Relaxed structures: Pm-3m PrCd(111) on Pn-3m SiC2N4(111)

3 cells of PrCd(111) on 1 of SiC2N4(111), with [11-2] along [10-1]; the film is strained by −0.4% and −0.4% in the plane and +0.5% along its normal. The learned potential PET-MAD placed the film on the substrate, for up to three pairs of terminations. DFT then relaxed up to 6 Å on each side of the interface, with the rest of the substrate held and the rest of the film rigid, and the same atoms of each slab alone.

The interface (20 C, 18 Cd, 40 N, 18 Pr and 10 Si atoms), relaxed in r2SCAN+rVV10:
106
Lattice="9.3895 0 0 -4.6948 8.1316 0 0 0 43.2" pbc="T T F"
N 8.855 0.623 6.546
C 9.133 0.301 7.667
N -1.082 3.932 7.732
C 7.15 3.517 7.824
N 6.016 3.112 7.858
N 1.472 5.182 7.922
Si -0.161 5.287 7.95
N -0.875 6.764 7.949
C 2.371 4.34 8.024
N 3.306 3.602 8.073
C -0.584 7.964 8.067
N 4.302 0.99 8.169
Si 4.575 2.593 8.633
N -4.641 8.079 8.834
N 4.727 2.706 10.271
Si -4.692 8.13 10.458
N 0.006 1.569 11.128
N -3.329 7.33 11.098
N 3.333 7.343 11.104
C 0 2.711 11.488
C 4.695 2.711 11.488
C -2.347 6.776 11.488
C 2.347 6.776 11.488
N 0 3.844 11.889
N -1.366 6.21 11.889
N 1.366 6.21 11.889
Si 0 5.421 12.447
N 4.695 2.711 12.69
N 0 5.421 14.12
Si 4.695 2.711 14.363
N 3.329 1.922 14.921
N 6.061 1.922 14.921
N 4.695 4.288 14.921
C 2.347 1.355 15.322
C 7.042 1.355 15.322
C 0 5.421 15.322
C 4.695 5.421 15.322
N 1.366 0.789 15.722
N 8.024 0.789 15.722
N 4.695 6.554 15.722
Si 0 0 16.28
N 0 5.421 16.523
N 0 0 17.953
Si 0 5.421 18.197
N -1.366 4.632 18.754
N 1.366 4.632 18.754
N 0 6.998 18.754
C 0 0 19.155
C 4.695 0 19.155
C -2.347 4.066 19.155
C 2.347 4.066 19.155
N 4.689 1.12 19.599
N 3.318 3.505 19.597
N 6.061 3.514 19.579
Si 4.697 2.713 20.127
N 0.02 0.019 20.354
N 4.78 2.749 21.849
Si 9.124 0.098 21.992
C 2.015 6.598 22.175
N 0.962 5.998 22.258
N 3.018 7.305 22.318
N -0.229 1.672 22.6
C -2.695 6.66 22.628
N -1.862 5.771 22.668
N -3.523 7.563 22.729
C 4.537 2.003 22.815
C -1.034 2.559 23.199
Si -0.254 5.386 23.527
N -0.38 3.688 23.743
N 4.475 1.498 23.924
Pr 6.314 3.771 23.988
Pr 1.528 1.821 24.256
Pr 1.433 7.624 24.561
Cd 3.111 4.593 25.576
Cd -1.728 7.102 25.843
Cd 7.795 1.698 26.039
Pr 0.026 4.53 26.434
Pr 4.42 1.856 26.695
Pr 4.623 7.152 26.771
Cd 6.265 4.469 27.469
Cd 1.306 1.835 27.781
Cd 1.445 7.299 27.807
Pr 3.014 4.549 28.971
Pr -1.67 7.225 29.006
Pr 7.641 1.883 29.102
Cd 4.567 1.835 30.005
Cd -0.127 4.545 30.005
Cd 4.567 7.256 30.005
Pr 1.438 1.835 31.122
Pr 6.132 4.545 31.122
Pr 1.438 7.256 31.122
Cd 7.703 1.835 32.323
Cd 3.008 4.545 32.323
Cd -1.686 7.256 32.323
Pr 4.571 1.827 33.353
Pr -0.124 4.538 33.353
Pr 4.571 7.248 33.353
Cd 1.442 1.82 34.767
Cd 6.136 4.531 34.767
Cd 1.442 7.241 34.767
Pr 7.703 1.818 35.69
Pr 3.008 4.529 35.69
Pr -1.687 7.239 35.69
Cd 4.575 1.818 36.522
Cd -0.119 4.529 36.522
Cd 4.575 7.239 36.522

The strained slab of Pm-3m PrCd(111) alone (18 Cd and 18 Pr atoms), relaxed in r2SCAN+rVV10:
36
Lattice="9.3895 0 0 -4.6948 8.1316 0 0 0 25.6" pbc="T T F"
Pr 1.481 1.854 6.937
Pr 6.174 4.565 6.94
Pr 1.487 7.278 6.94
Cd 7.752 1.872 7.897
Cd 3.057 4.582 7.896
Cd -1.636 7.292 7.897
Pr 4.616 1.864 9.05
Pr -0.075 4.572 9.051
Pr 4.616 7.279 9.051
Cd 1.48 1.848 10.151
Cd 6.179 4.561 10.151
Cd 1.48 7.274 10.151
Pr 7.743 1.853 11.282
Pr 3.048 4.563 11.274
Pr -1.646 7.274 11.278
Cd 4.608 1.839 12.348
Cd -0.087 4.55 12.348
Cd 4.608 7.26 12.348
Pr 1.478 1.839 13.464
Pr 6.173 4.55 13.464
Pr 1.478 7.26 13.464
Cd 7.744 1.839 14.666
Cd 3.049 4.55 14.666
Cd -1.646 7.26 14.666
Pr 4.611 1.831 15.695
Pr -0.083 4.542 15.695
Pr 4.611 7.252 15.695
Cd 1.482 1.824 17.11
Cd 6.177 4.535 17.11
Cd 1.482 7.245 17.11
Pr 7.743 1.822 18.032
Pr 3.048 4.533 18.032
Pr -1.647 7.243 18.032
Cd 4.616 1.822 18.864
Cd -0.079 4.533 18.864
Cd 4.616 7.243 18.864

The interface (20 C, 18 Cd, 40 N, 18 Pr and 10 Si atoms), relaxed in r2SCAN+rVV10:
106
Lattice="9.3895 0 0 -4.6948 8.1316 0 0 0 44.8" pbc="T T F"
N 8.855 0.623 7.12
C 9.133 0.301 8.241
N -1.082 3.932 8.306
N 6.016 3.112 8.432
C 7.15 3.517 8.398
N 1.472 5.182 8.496
Si -0.161 5.287 8.524
N -0.875 6.764 8.523
N 3.306 3.602 8.647
C 2.371 4.34 8.598
C -0.584 7.964 8.641
N 4.302 0.99 8.743
Si 4.575 2.593 9.207
N -4.641 8.079 9.408
N 4.727 2.706 10.846
Si -4.692 8.13 11.032
N 0.006 1.569 11.702
N -3.329 7.33 11.672
N 3.333 7.343 11.678
C 0 2.711 12.062
C 4.695 2.711 12.062
C -2.347 6.776 12.062
C 2.347 6.776 12.062
N 0 3.844 12.463
N -1.366 6.21 12.463
N 1.366 6.21 12.463
Si 0 5.421 13.021
N 4.695 2.711 13.264
N 0 5.421 14.694
Si 4.695 2.711 14.937
N 3.329 1.922 15.495
N 6.061 1.922 15.495
N 4.695 4.288 15.495
C 2.347 1.355 15.896
C 7.042 1.355 15.896
C 0 5.421 15.896
C 4.695 5.421 15.896
N 1.366 0.789 16.296
N 8.024 0.789 16.296
N 4.695 6.554 16.296
Si 0 0 16.854
N 0 5.421 17.098
N 0 0 18.527
Si 0 5.421 18.77
N -1.366 4.632 19.328
N 1.366 4.632 19.328
N 0 6.998 19.328
C 0 0 19.729
C 4.695 0 19.729
C -2.347 4.066 19.729
C 2.347 4.066 19.729
N 3.33 3.496 20.115
N 6.065 3.479 20.113
N 4.686 1.109 20.201
Si 4.694 2.716 20.704
N 4.664 8.113 20.939
N -3.004 6.263 22.172
Si 5.018 7.251 22.328
N 4.688 2.834 22.401
N 1.594 5.167 22.533
C -2.086 5.554 22.531
C 2.634 5.746 22.692
N -1.204 4.776 22.828
N 3.697 6.325 22.911
N 0.49 2.666 23.127
C 0.514 1.495 23.365
C 4.942 3.488 23.398
Si 0.371 4.375 23.515
N 0.543 0.273 23.592
N 5.162 4.069 24.455
Pr -1.932 4.004 25.618
Pr 4.429 6.574 25.619
Cd -1.325 7.29 25.593
Cd 6.672 0.703 25.671
Cd 1.356 4.804 25.88
Pr 3.933 2.51 26.235
Cd 0.655 1.95 27.405
Cd 0.784 7.092 27.625
Cd 5.539 4.664 27.935
Pr 7.048 1.704 28.644
Pr -2.328 7.443 28.563
Pr 2.296 4.526 28.764
Cd -0.908 4.556 29.367
Cd 4 7.197 29.568
Cd 3.933 1.899 29.802
Pr 0.789 1.824 30.922
Pr 5.483 4.535 30.922
Pr 0.789 7.245 30.922
Cd 7.048 1.824 32.039
Cd 2.354 4.535 32.039
Cd -2.341 7.245 32.039
Pr 3.921 1.818 33.17
Pr -0.774 4.528 33.17
Pr 3.921 7.239 33.17
Cd 0.795 1.82 34.385
Cd 5.49 4.53 34.385
Cd 0.795 7.241 34.385
Pr 7.052 1.809 35.491
Pr 2.357 4.52 35.491
Pr -2.337 7.23 35.491
Cd 3.928 1.807 36.563
Cd -0.766 4.517 36.563
Cd 3.928 7.228 36.563
Pr 0.8 1.797 37.643
Pr 5.494 4.508 37.643
Pr 0.8 7.218 37.643

The strained slab of Pm-3m PrCd(111) alone (18 Cd and 18 Pr atoms), relaxed in r2SCAN+rVV10:
36
Lattice="9.3895 0 0 -4.6948 8.1316 0 0 0 25.6" pbc="T T F"
Cd 7.111 1.737 6.865
Cd 2.416 4.447 6.865
Cd -2.279 7.158 6.865
Pr 3.981 1.736 7.741
Pr -0.714 4.446 7.741
Pr 3.981 7.157 7.741
Cd 0.849 1.733 8.669
Cd 5.544 4.443 8.669
Cd 0.849 7.154 8.669
Pr 7.112 1.737 9.972
Pr 2.417 4.448 9.972
Pr -2.278 7.158 9.972
Cd 3.975 1.724 11.034
Cd -0.72 4.434 11.034
Cd 3.975 7.145 11.034
Pr 0.847 1.726 12.138
Pr 5.542 4.437 12.138
Pr 0.847 7.147 12.138
Cd 7.107 1.726 13.255
Cd 2.412 4.437 13.255
Cd -2.283 7.147 13.255
Pr 3.979 1.72 14.386
Pr -0.716 4.43 14.386
Pr 3.979 7.141 14.386
Cd 0.853 1.722 15.6
Cd 5.548 4.433 15.6
Cd 0.853 7.143 15.6
Pr 7.111 1.711 16.706
Pr 2.416 4.422 16.706
Pr -2.279 7.132 16.706
Cd 3.987 1.709 17.778
Cd -0.708 4.419 17.778
Cd 3.987 7.13 17.778
Pr 0.858 1.699 18.858
Pr 5.553 4.41 18.858
Pr 0.858 7.12 18.858
